Relaxed structures: Rb3CsCl3I

A uniaxial stress strained Rb3CsCl3I along [110]. Positive strain is tensile. Indices refer to the conventional cell of the ordered crystal (Pm-3m). The atoms and the rest of the lattice relaxed, so that the only stress is the imposed one.

Rb3CsCl3I (Pm-3m), relaxed in LDA (SIESTA):
{"group": "Pm-3m", "cell": {"a": 6.696}, "sites": [["Cl", "3c", 0, 0.5, 0.5], ["Cs", "1b", 0.5, 0.5, 0.5], ["I", "1a", 0, 0, 0], ["Rb", "3d", 0, 0, 0.5]]}

Rb3CsCl3I (Pm-3m), -2% uniaxial strain along [110], relaxed in PBE (VASP):
{"group": "Cmmm", "cell": {"a": 9.757, "b": 10.071, "c": 7.048}, "sites": [["Cl", "2b", 0, 0.5, 0], ["Cl", "4f", 0.25, 0.25, 0.5], ["Cs", "2c", 0, 0.5, 0.5], ["I", "2a", 0, 0, 0], ["Rb", "2d", 0, 0, 0.5], ["Rb", "4e", 0.25, 0.25, 0]]}

Rb3CsCl3I (Pm-3m), -2% uniaxial strain along [110], relaxed in LDA (SIESTA):
{"group": "Cmmm", "cell": {"a": 9.281, "b": 9.607, "c": 6.7}, "sites": [["Cl", "2b", 0, 0.5, 0], ["Cl", "4f", 0.25, 0.25, 0.5], ["Cs", "2c", 0, 0.5, 0.5], ["I", "2a", 0, 0, 0], ["Rb", "2d", 0, 0, 0.5], ["Rb", "4e", 0.25, 0.25, 0]]}

Rb3CsCl3I (Pm-3m), -1% uniaxial strain along [110], relaxed in PBE (VASP):
{"group": "Cmmm", "cell": {"a": 9.857, "b": 10.013, "c": 7.045}, "sites": [["Cl", "2b", 0, 0.5, 0], ["Cl", "4f", 0.25, 0.25, 0.5], ["Cs", "2c", 0, 0.5, 0.5], ["I", "2a", 0, 0, 0], ["Rb", "2d", 0, 0, 0.5], ["Rb", "4e", 0.25, 0.25, 0]]}

Rb3CsCl3I (Pm-3m), -1% uniaxial strain along [110], relaxed in LDA (SIESTA):
{"group": "Cmmm", "cell": {"a": 9.376, "b": 9.539, "c": 6.698}, "sites": [["Cl", "2b", 0, 0.5, 0], ["Cl", "4f", 0.25, 0.25, 0.5], ["Cs", "2c", 0, 0.5, 0.5], ["I", "2a", 0, 0, 0], ["Rb", "2d", 0, 0, 0.5], ["Rb", "4e", 0.25, 0.25, 0]]}

Rb3CsCl3I (Pm-3m), +1% uniaxial strain along [110], relaxed in PBE (VASP):
{"group": "Cmmm", "cell": {"a": 9.9, "b": 10.056, "c": 7.035}, "sites": [["Cl", "2b", 0, 0.5, 0], ["Cl", "4f", 0.25, 0.25, 0.5], ["Cs", "2c", 0, 0.5, 0.5], ["I", "2a", 0, 0, 0], ["Rb", "2d", 0, 0, 0.5], ["Rb", "4e", 0.25, 0.25, 0]]}

Rb3CsCl3I (Pm-3m), +1% uniaxial strain along [110], relaxed in LDA (SIESTA):
{"group": "Cmmm", "cell": {"a": 9.402, "b": 9.565, "c": 6.694}, "sites": [["Cl", "2b", 0, 0.5, 0], ["Cl", "4f", 0.25, 0.25, 0.5], ["Cs", "2c", 0, 0.5, 0.5], ["I", "2a", 0, 0, 0], ["Rb", "2d", 0, 0, 0.5], ["Rb", "4e", 0.25, 0.25, 0]]}

Rb3CsCl3I (Pm-3m), +2% uniaxial strain along [110], relaxed in PBE (VASP):
{"group": "Cmmm", "cell": {"a": 9.845, "b": 10.155, "c": 7.028}, "sites": [["Cl", "2b", 0, 0.5, 0], ["Cl", "4f", 0.25, 0.25, 0.5], ["Cs", "2c", 0, 0.5, 0.5], ["I", "2a", 0, 0, 0], ["Rb", "2d", 0, 0, 0.5], ["Rb", "4e", 0.25, 0.25, 0]]}

Rb3CsCl3I (Pm-3m), +2% uniaxial strain along [110], relaxed in LDA (SIESTA):
{"group": "Cmmm", "cell": {"a": 9.332, "b": 9.66, "c": 6.691}, "sites": [["Cl", "2b", 0, 0.5, 0], ["Cl", "4f", 0.25, 0.25, 0.5], ["Cs", "2c", 0, 0.5, 0.5], ["I", "2a", 0, 0, 0], ["Rb", "2d", 0, 0, 0.5], ["Rb", "4e", 0.25, 0.25, 0]]}

Rb3CsCl3I (Pm-3m), +2% uniaxial strain along [110], other dimensions held, relaxed in PBE (VASP):
{"group": "Cmmm", "cell": {"a": 9.956, "b": 10.155, "c": 7.04}, "sites": [["Cl", "2b", 0, 0.5, 0], ["Cl", "4f", 0.25, 0.25, 0.5], ["Cs", "2c", 0, 0.5, 0.5], ["I", "2a", 0, 0, 0], ["Rb", "2d", 0, 0, 0.5], ["Rb", "4e", 0.25, 0.25, 0]]}

Rb3CsCl3I (Pm-3m), +2% uniaxial strain along [110], other dimensions held, relaxed in LDA (SIESTA):
{"group": "Cmmm", "cell": {"a": 9.47, "b": 9.66, "c": 6.697}, "sites": [["Cl", "2b", 0, 0.5, 0], ["Cl", "4f", 0.25, 0.25, 0.5], ["Cs", "2c", 0, 0.5, 0.5], ["I", "2a", 0, 0, 0], ["Rb", "2d", 0, 0, 0.5], ["Rb", "4e", 0.25, 0.25, 0]]}
